Relaxed structures: amorphous Ge9Ag5Te66S20

A learned potential made each cell by melting and quenching, and DFT then relaxed it at 0 K.

A cell of the glass, with its volume free (Ag4Ge9S20Te65), relaxed in r2SCAN+rVV10:
98
Lattice="14.6312 0 0 0 14.6312 0 0 0 14.6312" pbc="T T T"
S 11.516 14.407 0.171
Te 7.736 1.408 0.259
Te 13.741 10.628 0.299
Te 1.666 7.278 0.489
Te 14.221 4.69 0.605
Te 5.747 4.194 0.761
S 9.12 12.067 1.2
Te 2.43 2.164 1.261
Te 12.023 3.222 1.566
Te 10.291 9.087 1.649
Te 4.055 10.611 1.735
Te 5.882 7.098 2.148
S 8.643 2.526 2.205
Te 14.569 8.841 2.214
Te 10.691 6.439 2.423
Te 13.737 0.655 2.845
Te 2.432 6.073 2.88
Te 6.284 9.716 3.133
Te 4.866 3.117 3.187
Te 0.834 13.125 3.201
Ge 8.827 12.866 3.278
S 6.867 13.94 3.349
Te 2.954 0.241 3.395
Te 14.335 5.417 3.515
Ge 8.221 1.037 3.857
Ge 10.847 10.268 3.916
S 12.387 11.87 3.855
S 10.146 14.516 3.991
Te 2.374 9.975 4.287
Te 6.785 5.431 4.537
S 8.938 11.19 4.736
Ge 10.595 6.96 5.003
Te 13.951 1.876 5.379
Te 2.144 2.379 5.455
S 11.661 8.886 5.456
Te 8.163 7.681 5.596
S 7.586 1.983 5.74
Te 9.547 3.533 5.837
Te 2.452 7.56 5.872
S 11.701 5.482 6.196
Te 14.394 6.709 6.162
Ge 12.506 11.909 6.232
S 14.406 10.557 6.318
Te 4.147 11.042 6.323
Te 4.656 0.468 6.545
S 10.822 1.858 7.132
Te 5.745 4.601 7.115
Te 13.596 14.326 7.079
Te 2.525 13.101 7.206
Te 6.922 13.652 7.406
Te 1.897 4.578 7.693
S 0.793 11.102 7.993
Ag 2.816 9.296 8.129
Te 5.464 7.1 8.247
Te 8.314 9.227 8.471
Te 13.657 3.548 8.621
Te 9.761 11.581 8.628
S 11.297 2.601 8.961
Te 12.726 8.587 9.061
Te 3.791 3.252 9.307
S 5.919 12.588 9.278
Te 8.86 5.215 9.495
Te 0.337 1.235 9.56
Te 7.604 1.317 9.597
Te 1.797 7.191 9.649
Ag 10.381 7.452 9.86
Ge 11.709 10.762 10.132
S 13.232 12.493 10.138
Te 4.349 9.835 10.489
Ge 6.849 6.53 10.7
Te 5.399 14.61 10.74
Te 2.429 13.444 10.788
Ag 0.72 11.159 11.079
Te 14.482 8.472 11.247
Te 7.31 9.307 11.235
Te 10.355 14.591 11.153
Ag 4.836 4.993 11.397
Te 1.926 2.578 11.53
S 12.567 13.485 11.816
Te 6.5 2.77 11.851
Te 9.488 3.978 11.926
S 1.002 4.674 11.932
Te 12.223 4.904 11.884
Te 3.713 7.581 12.039
S 11.256 10.501 12.278
S 8.836 13.274 12.506
Te 9.896 8.387 12.552
Te 7.904 6.151 13.416
Ge 2.239 13.702 13.411
Te 11.619 1.949 13.695
Te 1.587 11.124 13.8
Te 3.388 4.654 13.9
Te 12.407 6.617 14.017
Te 5.991 8.239 14.009
Te 5.398 11.791 14.082
Te 0.538 0.92 14.192
Ge 9.344 13.968 14.609
Te 4.46 14.323 14.628

A cell of the glass, with its volume free (Ag6Ge9S20Te67), relaxed in r2SCAN+rVV10:
102
Lattice="14.8434 0 0 0 14.8434 0 0 0 14.8434" pbc="T T T"
Te 12.941 8.965 0.041
Ge 6.094 5.729 0.246
S 1.624 3.011 0.303
Te 10.805 5.319 0.544
S 10.534 1.631 0.782
Te 12.767 13.505 0.822
Te 9.533 14.287 0.807
S 7.21 0.292 1.09
Te 3.59 14.648 1.073
Ge 6.474 8.929 1.438
Te 14.328 2.425 1.495
S 7.572 6.972 1.45
Te 4.497 4.199 1.629
Te 2.02 12.444 1.707
S 4.315 8.467 1.913
Te 12.081 7.279 2.155
Ag 12.203 11.15 2.242
Te 10.044 9.341 2.683
Te 7.442 11.043 2.738
Te 11.657 1.811 2.984
S 8.014 3.296 3.024
Te 0.501 9.738 2.971
Ge 7.455 1.117 3.152
Te 0.781 6.128 3.477
Te 0.471 13.894 3.451
Ge 0.277 3.611 3.716
S 4.962 5.29 3.771
S 5.41 1.275 4.018
Ge 9.938 3.47 4.141
Te 4.932 13.739 4.146
S 10.589 5.561 4.206
Te 8.911 14.139 4.389
S 2.323 2.969 4.476
Te 2.868 9.758 4.578
Te 13.853 11.57 4.61
Ge 2.928 5.2 4.654
Te 8.182 6.918 4.987
S 6.129 8.367 5.414
Te 13.376 2.83 5.534
Te 6.639 10.708 5.451
Te 12.391 9.068 5.621
Te 2.621 13.971 5.643
Te 9.925 10.401 5.823
Te 12.812 14.294 6.121
S 9.925 2.593 6.19
Te 12.59 5.302 6.63
S 6.574 3.651 6.692
Ag 1.933 1.684 6.76
Te 3.479 6.299 6.926
Te 1.957 10.478 6.992
Te 1.032 7.689 7.086
Te 8.019 14.466 7.07
Te 5.751 1.545 7.532
Te 9.184 6.352 7.511
Ge 8.605 3.728 7.725
Ag 10.654 0.151 7.919
Te 0.141 14.53 7.862
S 3.497 3.01 8.225
Te 10.324 11.744 8.27
Te 14.657 5.326 8.447
Te 13.094 8.734 8.359
Ag 14.645 2.421 8.529
Te 6.55 7.735 8.76
Te 6.01 11.654 8.864
Te 13.185 11.474 8.978
Te 11.969 2.071 9.517
Te 3.234 14.448 9.533
Ag 9.169 2.429 9.791
Te 4.722 9.538 10.046
Ag 6.594 1.381 10.117
Te 9.555 9.495 10.107
Ge 3.092 2.128 10.213
Te 1.017 11.115 10.406
Te 6.97 6.008 10.823
Te 2.085 7.061 10.792
Te 10.527 5.212 10.857
Te 0.842 2.853 11.168
S 4.87 3.143 11.239
Te 7.555 12.144 11.195
Te 14.67 8.671 11.271
Te 14.265 13.76 11.342
Te 10.036 13.977 11.534
Te 13.126 5.732 11.593
Te 11.618 10.612 11.794
S 8.713 1.15 11.862
Te 3.632 13.203 11.974
Te 12.35 0.975 12.054
Te 9.087 7.28 12.188
Te 6.179 14.373 12.249
Te 1.617 5.314 12.946
S 4.992 6.928 13.532
Te 5.159 2.552 13.634
S 3.156 10.016 13.646
Te 7.558 4.034 13.743
Te 14.036 12.127 13.671
Te 2.131 1.015 13.813
Te 13.11 4.589 14.206
S 6.795 9.887 14.243
Te 10.407 10.007 14.335
Te 4.922 11.39 14.558
Ge 3.473 8.057 14.719
S 1.49 7.122 14.768

A cell of the glass, with its volume free (Ag4Ge9S20Te65), relaxed in r2SCAN+rVV10:
98
Lattice="14.6419 0 0 0 14.6419 0 0 0 14.6419" pbc="T T T"
Te 6.274 11.474 0
Ag 11.027 2.409 0.168
Te 1.637 3.407 0.231
Te 7.239 4.105 0.299
Te 0.037 9.833 0.37
Ag 3.472 8.027 0.68
Te 10.063 12.68 0.665
Te 10.313 6.783 1.015
Te 6.029 8.896 1.341
Te 7.71 1.378 1.502
S 4.246 1.399 1.564
Te 1.67 13.063 1.933
Te 10.287 0.611 2.132
Te 5.06 4.046 2.135
Te 14.406 1.424 2.157
Te 12.703 3.68 2.294
Ge 8.272 5.999 2.594
Te 0.1 6.15 2.627
Te 11.919 10.321 2.624
Te 8.198 11.816 2.61
S 6.022 6.385 2.658
Te 2.203 8.106 3.094
Ge 4.206 0.57 3.595
S 3.264 13.158 3.738
Te 5.483 10.245 3.809
Te 8.993 3.882 3.984
S 8.82 7.862 3.962
S 6.292 0.161 4.306
Te 13.597 9.085 4.477
Te 10.138 11.21 4.597
Te 12.27 13.505 4.563
S 3.078 2.19 4.66
Te 3.444 6.303 4.758
Te 14.445 0.666 4.909
Te 0.869 5.043 5.161
Te 12.691 3.634 5.32
Te 6.946 8.404 5.317
Te 10.839 5.749 5.412
Te 10.154 0.452 5.631
Te 0.039 11.523 5.67
Te 6.562 3.913 5.829
S 2.05 10.272 6.252
Ge 6.252 0.034 6.533
Te 11.972 8.267 6.779
Ge 3.437 2.023 6.862
S 7.366 12.823 7.16
Te 7.865 1.986 7.351
S 4.186 14.594 7.387
S 4.647 3.697 7.581
Te 0.112 6.909 7.563
Te 5.798 10.994 7.656
S 1.414 2.324 7.817
Te 14.584 14.316 8.11
S 2.302 5.847 8.222
S 3.983 8.692 8.256
Te 13.365 11.835 8.301
Te 10.368 14.34 8.296
S 9.792 10.753 8.398
Ge 2.121 9.943 8.477
Te 8.258 8.85 8.703
Te 12.255 1.724 8.847
Te 10.464 7.141 9.196
Ge 1.599 4.032 9.329
S 10.424 3.478 9.407
Te 6.323 6.127 9.403
S 2.527 11.813 9.634
Te 0.169 8.807 9.742
Ge 4.713 11.506 10.007
Te 13.778 4.373 10.073
Ge 4.038 7.425 10.233
Te 7.117 -0.001 10.416
Te 5.247 2.216 10.402
Ge 10.463 10.886 10.516
S 12.071 12.444 10.646
S 2.99 3.775 11.03
Te 9.086 2.486 11.146
S 5.174 13.246 11.257
Ag 13.35 2.063 11.549
Te 11.405 8.623 11.453
Te 8.037 6.562 11.555
Te 5.122 9.502 11.706
S 8.669 11.543 11.706
Te 0.443 14.495 11.828
Te 1.652 6.988 12.071
Ag 1.868 2.025 12.408
Te 10.928 0.844 12.501
Te 13.268 11.156 12.759
Te 4.842 1.539 13.095
Te 2.595 9.807 13.329
Te 7.472 0.385 13.383
Te 10.237 4.853 13.707
Te 6.286 6.65 13.65
Te 8.872 10.305 13.78
Te 13.722 3.912 13.892
Te 3.301 5.565 14.012
Te 14.134 7.199 14.103
Te 13.641 13.615 14.074
Te 3.379 12.555 14.399

A cell of the glass, with its volume free (Ag6Ge9S20Te67), relaxed in r2SCAN+rVV10:
102
Lattice="14.7735 0 0 0 14.7735 0 0 0 14.7735" pbc="T T T"
Te 2.696 12.327 0.023
Te 13.44 3.604 0.298
Te 9.412 5.422 0.513
Te 3.938 7.895 0.726
Te 10.898 0.452 1.027
Te 5.187 3.93 1.094
Te 13.687 12.086 1.287
Te 6.345 14.578 1.346
Ag 9.469 2.762 1.414
S 10.066 11.532 1.42
Te 11.583 8.584 1.629
S 7.711 8.59 1.653
S 12.973 6.63 2.016
Te 2.192 5.208 2.431
Te 0.192 14.138 2.619
Te 14.679 3.056 2.75
Te 8.023 6.432 2.653
Te 0.402 7.538 2.88
Te 4.037 14.395 2.862
Te 8.088 12.048 3.047
Te 5.645 8.89 3.146
Te 7.891 1.067 3.411
Te 12.779 1.07 3.503
Te 1.52 11.286 3.569
Te 6.377 3.388 3.826
Te 10.537 3.333 4.013
Ge 14.063 9.865 4.247
Te 12.217 11.877 4.302
Te 2.876 8.98 4.542
Ag 4.228 1.821 4.597
Te 11.269 5.935 4.765
Te 9.461 10.313 4.881
Te 5.395 12.383 4.943
Ge 2.078 4.683 5.03
S 1.957 2.523 5.353
Te 7.208 8.638 5.561
S 0.295 5.784 5.888
S 3.849 5.759 5.94
Ag 2.67 11.34 6.13
Te 6.2 0.163 6.237
S 10.273 14.127 6.152
Te 13.508 3.997 6.377
S 14.009 9.593 6.512
Te 1.223 13.596 6.492
Te 12.577 13.319 6.711
Te 9.401 5.933 6.843
Te 10.629 1.823 6.872
Ag 8.98 12.193 7.197
Te 6.402 11.118 7.332
Ge 2.844 6.902 7.584
Ge 0.865 8.465 7.564
Te 7.377 2.525 7.659
Te 0.328 2.22 7.876
S 4.355 8.384 8.183
Te 10.294 8.408 8.463
Te 11.25 4.342 8.588
Te 5.007 3.49 8.742
Te 2.619 10.241 8.68
S 6.987 6.308 8.82
Te 5.835 13.589 8.755
S 11.735 0.583 8.915
S 14.133 7.623 9.021
S 2.268 5.38 9.155
Ag 12.268 11.858 9.199
Te 1.327 14.017 9.246
Ge 8.213 7.822 9.886
Te 13.184 2.232 9.956
Te 0.195 11.62 9.984
Te 8.792 13.448 9.977
Te 9.117 3.203 10.301
S 7.076 9.72 10.28
Ge 0.762 6.525 10.365
S 10.748 10.062 10.433
Te 4.319 1.476 10.485
Ge 6.994 5.119 10.826
Ge 8.768 11.026 10.98
Te 11.466 13.754 11.242
Te 4.594 12.106 11.301
S 14.5 4.922 11.478
Te 2.038 8.436 11.747
Te 4.615 6.307 11.775
S 8.452 6.759 11.844
Te 6.564 1.213 12.089
Te 0.957 1.263 12.258
Te 12.261 6.177 12.387
Te 10.636 3.647 12.635
Te 13.563 8.841 12.573
S 8.148 11.065 13.139
S 11.587 12.091 13.083
Te 4.547 14.172 13.244
Te 3.35 3.989 13.425
Te 4.403 10.331 13.639
Te 0.208 12.205 13.587
Te 6.135 7.539 13.731
Te 10.952 8.529 13.66
Ag 0.811 5.107 13.918
Te 13.387 1.031 13.973
S 9.073 14.516 14.13
Te 7.421 3.46 14.236
Ge 9.651 12.374 14.173
Te 1.054 7.906 14.322
Te 2.409 1.545 14.59

A cell of the glass, with its volume free (Ag4Ge9S20Te65), relaxed in r2SCAN+rVV10:
98
Lattice="14.6866 0 0 0 14.6866 0 0 0 14.6866" pbc="T T T"
Ge 13.474 0.685 0.009
Te 7.783 14.417 0.149
Te 1.201 1.954 0.226
Te 13.156 11.738 0.736
Te 4.445 4.073 1.18
Te 4.34 7.054 1.248
Te 4.853 0.929 1.306
S 11.638 5.983 1.291
S 0.342 3.689 1.568
Te 11.999 3.593 1.804
Te 8.395 11.258 1.944
S 12.682 0.583 2.048
Te 7.065 7.16 1.992
Te 2.208 14.439 1.985
Te 9.142 3.318 2.123
Te 14.551 6.859 2.472
S 12.198 9.912 2.616
Te 14.436 12.979 2.942
Te 9.539 0.203 2.976
Ag 2.275 4.114 3.142
Te 6.068 11.781 3.445
Te 6.092 4.297 3.464
Ge 13.933 9.114 3.673
Te 1.331 10.744 3.691
Te 10.284 12.295 3.737
Ge 5.415 0.753 3.824
Te 10.072 7.501 3.752
S 4.805 9.729 3.763
Te 2.261 6.866 3.864
Ge 6.381 8.21 4.312
S 7.504 0.006 4.369
S 9.325 5.389 4.608
S 5.071 2.652 4.957
Te 3.852 13.82 5.189
Te 11.043 1.062 5.332
Te 1.882 2.746 5.531
Te 8.521 9.092 5.495
Te 5.31 6.334 5.839
Te 14.031 3.894 6.045
Te 13.167 12.708 6.127
Te 13.171 8.383 6.172
S 0.036 14.45 6.156
Te 9.035 2.502 6.521
Te 0.977 6.668 6.5
S 11.271 10.173 6.519
Te 10.373 4.874 6.844
Te 7.429 12.078 6.81
Te 2.481 9.02 7.186
Te 5.641 14.171 7.313
Te 3.157 4.037 7.686
Te 0.236 10.608 8.002
Te 6.151 7.811 8.106
Te 11.361 13.564 8.062
Ag 0.586 0.07 8.534
Te 2.211 12.447 8.557
Ge 11.059 9.84 8.739
Te 3.317 1.476 8.886
Te 14.533 3.796 8.887
S 8.3 0.302 8.977
S 6.644 3.773 8.958
Te 11.855 7.39 9.07
Ge 7.57 11.643 9.34
S 8.922 9.764 9.483
Ag 14.533 6.584 9.635
Te 11.861 3.658 9.659
Te 4.398 6.544 9.822
Te 12.356 11.775 9.994
Ge 7.532 2.127 10.115
Ge 8.232 5.205 10.141
Te 2.094 8.234 10.07
S 5.716 10.95 10.303
S 8.424 13.491 10.474
S 14.306 0.464 10.759
Te 12.069 1.008 10.88
S 9.259 3.192 11.04
Ge 4.067 1.967 11.391
Te 4.639 13.177 11.54
Te 2.302 11.771 11.566
S 6.241 1.444 11.803
Te 6.373 8.336 11.934
Te 10.749 6.966 11.965
Te 0.63 3.557 12.223
Te 3.323 4.314 12.309
Te 9.467 11.251 12.357
Te 6.96 5.645 12.64
Te 13.885 6.393 12.585
S 3.203 0.42 12.675
Te 12.587 8.997 12.775
Te 1.855 7.405 13.007
Te 12.06 2.481 13.446
S 13.999 13.461 13.716
Ag 4.414 8.928 13.775
Te 7.931 9.537 14.013
Te 10.25 13.259 14.035
Te 8.276 2.415 14.338
Te 2.872 11.118 14.344
Te 9.642 5.925 14.424
Te 0.49 9.64 14.384

A cell of the glass, with its volume free (Ag6Ge9S20Te67), relaxed in r2SCAN+rVV10:
102
Lattice="14.813 0 0 0 14.813 0 0 0 14.813" pbc="T T T"
Te 5.146 6.87 0.075
Te 12.627 12.62 0.298
Te 10.619 5.308 0.417
Te 6.348 13.842 0.492
Te 3.799 3.117 0.572
S 6.927 3.48 1.077
Te 8.297 7.526 1.095
Te 11.531 9.882 1.272
Te 1.378 8.758 1.463
Te 9.469 13.794 1.588
Te 9.134 3.084 1.665
Te 4.112 9.281 1.67
Te 2.137 12.788 1.659
Te 7.304 10.023 1.944
S 12.191 1.862 1.964
S 0.912 1.872 2.245
Te 14.189 5.303 2.436
Te 3.26 5.341 2.999
Te 11.612 6.049 3.022
Ge 13.885 2.79 3.086
Te 0.635 10.871 3.148
Ag 13.099 8.829 3.348
Te 9.732 10.83 3.306
S 4.038 1.01 3.468
Ag 8.216 0.424 3.618
Ge 3.708 13.613 3.605
Te 6.157 12.794 3.718
Te 5.969 5.527 3.759
Ge 2.032 1.736 4.186
Ag 5.016 9.493 4.328
S 14.217 13.581 4.256
S 12.139 10.944 5.063
Te 6.765 2.223 5.175
S 13.745 2.369 5.238
Te 10.67 14.618 5.244
Te 2.411 4.078 5.312
Te 14.646 7.553 5.29
Te 9.126 8.607 5.426
Te 2.288 9.046 5.382
Ge 1.057 14.582 5.379
Te 11.298 3.221 5.452
S 5.605 7.246 5.49
Te 8.503 4.396 5.56
S 2.791 13.138 5.581
Te 8.621 12.798 6.097
Ge 12.905 12.974 6.134
Te 5.798 11.262 6.333
Ge 10.881 10.046 6.696
Te 11.972 5.586 6.787
Te 3.576 7.099 6.964
Ag 10.628 1.432 7.476
S 0.213 14.746 7.451
Te 6.936 0.939 7.605
Ge 14.501 8.758 7.637
Te 0.472 11.242 7.568
S 9.941 11.763 7.834
S 3.461 1.085 7.867
Te 8.929 6.932 7.982
Te 0.432 3.823 8.172
Te 6.636 5.081 8.461
Te 12.021 8.558 8.531
Ge 1.397 1.473 8.58
S 1.001 7.52 8.876
Te 5.747 9.671 8.905
Te 4.993 2.591 9.065
Te 10.812 3.719 9.114
S 3.336 12.52 9.339
Te 13.506 12.446 9.436
Te 9.779 14.781 9.626
Te 8.354 8.994 9.723
Te 2.674 4.665 9.763
Te 13.276 2 10.1
S 5.071 13.388 10.108
S 0.835 1.037 10.717
Te 5.342 6.136 10.696
Te 8.925 2.419 10.944
Ge 5.979 11.478 10.874
Ag 0.471 8.679 11.005
S 2.179 12.053 10.961
Te 11.504 5.93 11.124
Te 13.145 10.506 11.36
S 2.715 10.148 11.478
S 8.1 11.882 11.466
Te 11.986 14.625 11.557
Te 13.956 4.65 11.875
Ag 1.767 3.177 11.961
Te 8.917 5.062 12.43
Te 4.042 1.673 12.938
Te 4.867 10.365 12.937
Te 6.126 4.651 13.011
Te 14.655 7.098 13.233
Te 8.682 8.285 13.18
Te 7.272 0.931 13.318
Te 11.859 7.815 13.477
S 3.099 6.675 13.586
Te 14.545 11.242 13.706
Te 14.148 0.132 13.834
Te 7.865 11.054 13.813
Te 3.81 13.921 13.992
Te 9.82 0.878 14.307
Te 1.78 4.709 14.408
Te 13.026 2.613 14.552
